Relaxed structures from a DFT study of PF3 adsorbed on Rh(111) precovered with 5.1 P per nm²

They can include metastable forms and reference structures, such as a clean host or a free molecule. Learned potentials proposed many of the starting structures, and made any amorphous part.

A slab (P8Rh100), relaxed in rev-vdW-DF2 with the first 50 atoms held:
108
Lattice="13.4753 0 0 -6.7377 11.67 0 0 0 22.5" pbc="T T F"
Rh 0 1.556 6
Rh 2.695 1.556 6
Rh 5.39 1.556 6
Rh 8.085 1.556 6
Rh 10.78 1.556 6
Rh -1.347 3.89 6
Rh 1.348 3.89 6
Rh 4.043 3.89 6
Rh 6.738 3.89 6
Rh 9.433 3.89 6
Rh -2.695 6.224 6
Rh 0 6.224 6
Rh 2.695 6.224 6
Rh 5.39 6.224 6
Rh 8.085 6.224 6
Rh -4.043 8.558 6
Rh -1.347 8.558 6
Rh 1.348 8.558 6
Rh 4.043 8.558 6
Rh 6.738 8.558 6
Rh -5.39 10.892 6
Rh -2.695 10.892 6
Rh 0 10.892 6
Rh 2.695 10.892 6
Rh 5.39 10.892 6
Rh 1.348 0.778 8.2
Rh 4.043 0.778 8.2
Rh 6.738 0.778 8.2
Rh 9.433 0.778 8.2
Rh 12.128 0.778 8.2
Rh 0 3.112 8.2
Rh 2.695 3.112 8.2
Rh 5.39 3.112 8.2
Rh 8.085 3.112 8.2
Rh 10.78 3.112 8.2
Rh -1.347 5.446 8.2
Rh 1.348 5.446 8.2
Rh 4.043 5.446 8.2
Rh 6.738 5.446 8.2
Rh 9.433 5.446 8.2
Rh -2.695 7.78 8.2
Rh 0 7.78 8.2
Rh 2.695 7.78 8.2
Rh 5.39 7.78 8.2
Rh 8.085 7.78 8.2
Rh -4.043 10.114 8.2
Rh -1.347 10.114 8.2
Rh 1.348 10.114 8.2
Rh 4.043 10.114 8.2
Rh 6.738 10.114 8.2
Rh 2.678 0 10.348
Rh 4.032 7.019 10.344
Rh 5.392 9.327 10.344
Rh -0.001 0 10.394
Rh 8.086 0.008 10.351
Rh 10.78 0.005 10.368
Rh 1.346 2.336 10.361
Rh 6.736 2.329 10.361
Rh 12.123 2.332 10.393
Rh 4.04 2.352 10.362
Rh 9.421 2.35 10.351
Rh -2.696 4.667 10.356
Rh -0.004 4.671 10.373
Rh 2.69 4.664 10.367
Rh 5.391 4.669 10.379
Rh 8.083 4.669 10.396
Rh -1.345 6.991 10.36
Rh 1.341 7.001 10.353
Rh 6.748 7.001 10.377
Rh 9.431 7.002 10.352
Rh -5.389 9.338 10.357
Rh -2.698 9.343 10.382
Rh -0.013 9.329 10.376
Rh 2.696 9.333 10.366
Rh -1.345 11.669 10.377
Rh 4.021 3.891 12.531
Rh 4.062 8.568 12.518
Rh 2.661 10.87 12.54
Rh 2.754 1.519 12.593
Rh 8.139 1.517 12.594
Rh 10.757 1.549 12.611
Rh 5.356 1.563 12.614
Rh -1.311 3.896 12.604
Rh 1.346 3.926 12.609
Rh 9.433 3.856 12.603
Rh -0.02 6.222 12.605
Rh 2.755 6.192 12.593
Rh 5.36 6.24 12.613
Rh 8.091 6.218 12.613
Rh -2.7 6.291 12.599
Rh -4.026 8.52 12.607
Rh -1.358 8.553 12.622
Rh 1.381 8.603 12.613
Rh 6.68 8.567 12.617
Rh -5.364 10.909 12.596
Rh -2.692 10.914 12.622
Rh 0.024 10.879 12.626
Rh 5.371 10.868 12.615
Rh -0.019 1.545 12.741
Rh 6.736 3.903 12.738
P 6.765 2.163 14.243
P 1.518 2.398 14.235
P -2.682 4.697 14.19
P 1.396 7.001 14.188
P 8.085 9.327 14.201
P 11.971 0.684 14.283
P 6.715 5.609 14.281
P -1.349 10.117 14.252
